Relaxed structures: FrCsAgInCl6

In FrCsAgInCl6, every In atom was replaced by Al, Sc, Ga or Tl. Each began in the structure of FrCsAgInCl6, and the atoms and the lattice relaxed within its symmetry.

FrCsAgInCl6 (F-43m), relaxed in PBEsol+SOC (our DFT code):
{"group": "F-43m", "cell": {"a": 10.406}, "sites": [["Ag", "4a", 0, 0, 0], ["Cl", "24f", 0, 0, 0.2564], ["Cs", "4d", 0.25, 0.25, 0.75], ["Fr", "4c", 0.25, 0.25, 0.25], ["In", "4b", 0, 0, 0.5]]}

FrCsAgInCl6 (F-43m), relaxed in r2SCAN+rVV10+SOC (our DFT code):
{"group": "F-43m", "cell": {"a": 10.45}, "sites": [["Ag", "4a", 0, 0, 0], ["Cl", "24f", 0, 0, 0.2578], ["Cs", "4d", 0.25, 0.25, 0.75], ["Fr", "4c", 0.25, 0.25, 0.25], ["In", "4b", 0, 0, 0.5]]}

FrCsAgAlCl6 (F-43m), relaxed in PBEsol (VASP):
{"group": "F-43m", "cell": {"a": 10.128}, "sites": [["Ag", "4a", 0, 0, 0], ["Al", "4b", 0, 0, 0.5], ["Cl", "24f", 0, 0, 0.2681], ["Cs", "4d", 0.25, 0.25, 0.75], ["Fr", "4c", 0.25, 0.25, 0.25]]}

FrCsAgAlCl6 (F-43m), relaxed in PBEsol+SOC (our DFT code):
{"group": "F-43m", "cell": {"a": 10.133}, "sites": [["Ag", "4a", 0, 0, 0], ["Al", "4b", 0, 0, 0.5], ["Cl", "24f", 0, 0, 0.2681], ["Cs", "4d", 0.25, 0.25, 0.75], ["Fr", "4c", 0.25, 0.25, 0.25]]}

FrCsAgAlCl6 (F-43m), relaxed in r2SCAN+rVV10+SOC (our DFT code):
{"group": "F-43m", "cell": {"a": 10.181}, "sites": [["Ag", "4a", 0, 0, 0], ["Al", "4b", 0, 0, 0.5], ["Cl", "24f", 0, 0, 0.2693], ["Cs", "4d", 0.25, 0.25, 0.75], ["Fr", "4c", 0.25, 0.25, 0.25]]}

FrCsAgScCl6 (F-43m), relaxed in PBEsol (VASP):
{"group": "F-43m", "cell": {"a": 10.346}, "sites": [["Ag", "4a", 0, 0, 0], ["Cl", "24f", 0, 0, 0.2601], ["Cs", "4d", 0.25, 0.25, 0.75], ["Fr", "4c", 0.25, 0.25, 0.25], ["Sc", "4b", 0, 0, 0.5]]}

FrCsAgScCl6 (F-43m), relaxed in PBEsol+SOC (our DFT code):
{"group": "F-43m", "cell": {"a": 10.346}, "sites": [["Ag", "4a", 0, 0, 0], ["Cl", "24f", 0, 0, 0.2603], ["Cs", "4d", 0.25, 0.25, 0.75], ["Fr", "4c", 0.25, 0.25, 0.25], ["Sc", "4b", 0, 0, 0.5]]}

FrCsAgScCl6 (F-43m), relaxed in r2SCAN+rVV10+SOC (our DFT code):
{"group": "F-43m", "cell": {"a": 10.405}, "sites": [["Ag", "4a", 0, 0, 0], ["Cl", "24f", 0, 0, 0.2607], ["Cs", "4d", 0.25, 0.25, 0.75], ["Fr", "4c", 0.25, 0.25, 0.25], ["Sc", "4b", 0, 0, 0.5]]}

FrCsAgGaCl6 (F-43m), relaxed in PBEsol (VASP):
{"group": "F-43m", "cell": {"a": 10.168}, "sites": [["Ag", "4a", 0, 0, 0], ["Cl", "24f", 0, 0, 0.2644], ["Cs", "4d", 0.25, 0.25, 0.75], ["Fr", "4c", 0.25, 0.25, 0.25], ["Ga", "4b", 0, 0, 0.5]]}

FrCsAgGaCl6 (F-43m), relaxed in PBEsol+SOC (our DFT code):
{"group": "F-43m", "cell": {"a": 10.173}, "sites": [["Ag", "4a", 0, 0, 0], ["Cl", "24f", 0, 0, 0.2644], ["Cs", "4d", 0.25, 0.25, 0.75], ["Fr", "4c", 0.25, 0.25, 0.25], ["Ga", "4b", 0, 0, 0.5]]}

FrCsAgGaCl6 (F-43m), relaxed in r2SCAN+rVV10+SOC (our DFT code):
{"group": "F-43m", "cell": {"a": 10.22}, "sites": [["Ag", "4a", 0, 0, 0], ["Cl", "24f", 0, 0, 0.266], ["Cs", "4d", 0.25, 0.25, 0.75], ["Fr", "4c", 0.25, 0.25, 0.25], ["Ga", "4b", 0, 0, 0.5]]}

FrCsAgTlCl6 (F-43m), relaxed in PBEsol (VASP):
{"group": "F-43m", "cell": {"a": 10.489}, "sites": [["Ag", "4a", 0, 0, 0], ["Cl", "24f", 0, 0, 0.2495], ["Cs", "4d", 0.25, 0.25, 0.75], ["Fr", "4c", 0.25, 0.25, 0.25], ["Tl", "4b", 0, 0, 0.5]]}

FrCsAgTlCl6 (F-43m), relaxed in PBEsol+SOC (our DFT code):
{"group": "F-43m", "cell": {"a": 10.49}, "sites": [["Ag", "4a", 0, 0, 0], ["Cl", "24f", 0, 0, 0.2499], ["Cs", "4d", 0.25, 0.25, 0.75], ["Fr", "4c", 0.25, 0.25, 0.25], ["Tl", "4b", 0, 0, 0.5]]}

FrCsAgTlCl6 (F-43m), relaxed in r2SCAN+rVV10+SOC (our DFT code):
{"group": "F-43m", "cell": {"a": 10.532}, "sites": [["Ag", "4a", 0, 0, 0], ["Cl", "24f", 0, 0, 0.2518], ["Cs", "4d", 0.25, 0.25, 0.75], ["Fr", "4c", 0.25, 0.25, 0.25], ["Tl", "4b", 0, 0, 0.5]]}

FrCsAgGaCl6 (F-43m), held on the lattice of FrCsAgInCl6, relaxed in r2SCAN (our DFT code):
{"group": "F-43m", "cell": {"a": 10.55}, "sites": [["Ag", "4a", 0, 0, 0], ["Cl", "24f", 0, 0, 0.2702], ["Cs", "4d", 0.25, 0.25, 0.75], ["Fr", "4c", 0.25, 0.25, 0.25], ["Ga", "4b", 0, 0, 0.5]]}

FrCsAgGaCl6 (F-43m), held on the lattice of FrCsAgInCl6, relaxed in PBEsol (VASP):
{"group": "F-43m", "cell": {"a": 10.404}, "sites": [["Ag", "4a", 0, 0, 0], ["Cl", "24f", 0, 0, 0.2672], ["Cs", "4d", 0.25, 0.25, 0.75], ["Fr", "4c", 0.25, 0.25, 0.25], ["Ga", "4b", 0, 0, 0.5]]}

FrCsAgGaCl6 (F-43m), held on the lattice of FrCsAgInCl6, relaxed in PBEsol+SOC (our DFT code):
{"group": "F-43m", "cell": {"a": 10.404}, "sites": [["Ag", "4a", 0, 0, 0], ["Cl", "24f", 0, 0, 0.2672], ["Cs", "4d", 0.25, 0.25, 0.75], ["Fr", "4c", 0.25, 0.25, 0.25], ["Ga", "4b", 0, 0, 0.5]]}

FrCsAgGaCl6 (F-43m), held on the lattice of FrCsAgInCl6, relaxed in r2SCAN+rVV10+SOC (our DFT code):
{"group": "F-43m", "cell": {"a": 10.45}, "sites": [["Ag", "4a", 0, 0, 0], ["Cl", "24f", 0, 0, 0.2687], ["Cs", "4d", 0.25, 0.25, 0.75], ["Fr", "4c", 0.25, 0.25, 0.25], ["Ga", "4b", 0, 0, 0.5]]}
